Relaxed structures: Fm-3m BaF2(110) on R3m GeTe(11-20)

1 cell of BaF2(110) on 1 of GeTe(11-20), with [1-10] along [1-10-1]; the film is strained by +0.9% and −4.0% in the plane and +1.7% along its normal. The learned potential PET-MAD placed the film on the substrate, for up to three pairs of terminations. DFT then relaxed up to 6 Å on each side of the interface, with the rest of the substrate held and the rest of the film rigid, and the same atoms of each slab alone.

The interface (9 Ba, 18 F, 11 Ge and 11 Te atoms), relaxed in r2SCAN+rVV10:
49
Lattice="4.3195 0 0 0.281 6.0019 0 0 0 56" pbc="T T F"
Te 4.105 2.761 7.266
Ge 4.02 0.068 7.536
Ge 2.08 2.937 9.147
Te 2.084 5.783 9.34
Te 4.142 2.795 11.533
Ge 4.233 0.078 11.612
Ge 2.281 2.988 13.597
Te 2.133 5.795 13.597
Te 4.152 2.794 15.685
Ge 4.582 5.989 15.685
Ge 2.281 2.988 17.773
Te 2.133 5.795 17.773
Te 4.152 2.794 19.861
Ge 4.582 5.989 19.861
Ge 2.281 2.988 21.95
Te 2.133 5.795 21.95
Ge 4.243 0.049 23.969
Te 4.128 2.777 24.029
Ge 2.152 2.913 26.23
Te 2.079 5.766 26.218
Ge 4.057 0.117 28.087
Te 4.1 2.751 28.149
F 0.732 5.953 30.888
Ba 2.855 4.422 31.15
F 0.702 3.067 31.29
Ba 0.587 1.399 33.226
F 2.786 2.922 33.294
F 3 5.872 33.26
F 0.701 2.857 35.48
Ba 2.892 4.385 35.498
F 0.762 5.907 35.476
Ba 0.593 1.382 37.703
F 2.79 2.901 37.702
F 2.998 5.865 37.703
F 0.698 2.864 39.915
Ba 2.894 4.383 39.915
F 0.77 5.902 39.914
Ba 0.593 1.382 42.127
F 2.79 2.901 42.126
F 2.998 5.865 42.127
Ba 2.892 4.383 44.331
F 0.704 2.856 44.359
F 0.764 5.909 44.358
Ba 0.591 1.382 46.626
F 2.789 2.916 46.56
F 2.996 5.851 46.559
F 0.723 2.956 48.74
Ba 2.892 4.381 48.659
F 0.745 5.804 48.73

The strained slab of Fm-3m BaF2(110) alone (9 Ba and 18 F atoms), relaxed in r2SCAN+rVV10:
27
Lattice="4.3195 0 0 0.281 6.0019 0 0 0 30.72" pbc="T T F"
F 0.727 2.942 6.535
F 0.751 5.791 6.543
Ba 2.896 4.368 6.614
Ba 0.596 1.368 8.648
F 2.794 2.9 8.715
F 3 5.836 8.716
F 0.709 2.841 10.918
Ba 2.897 4.367 10.945
F 0.769 5.894 10.918
Ba 0.598 1.366 13.148
F 2.795 2.885 13.148
F 3.003 5.849 13.149
F 0.703 2.848 15.361
Ba 2.899 4.367 15.36
F 0.775 5.886 15.36
Ba 0.598 1.366 17.572
F 2.795 2.885 17.572
F 3.003 5.849 17.573
F 0.709 2.84 19.804
Ba 2.897 4.367 19.776
F 0.769 5.893 19.804
F 2.794 2.9 22.005
F 3.001 5.835 22.004
Ba 0.595 1.366 22.071
Ba 2.897 4.365 24.104
F 0.727 2.94 24.185
F 0.75 5.788 24.176
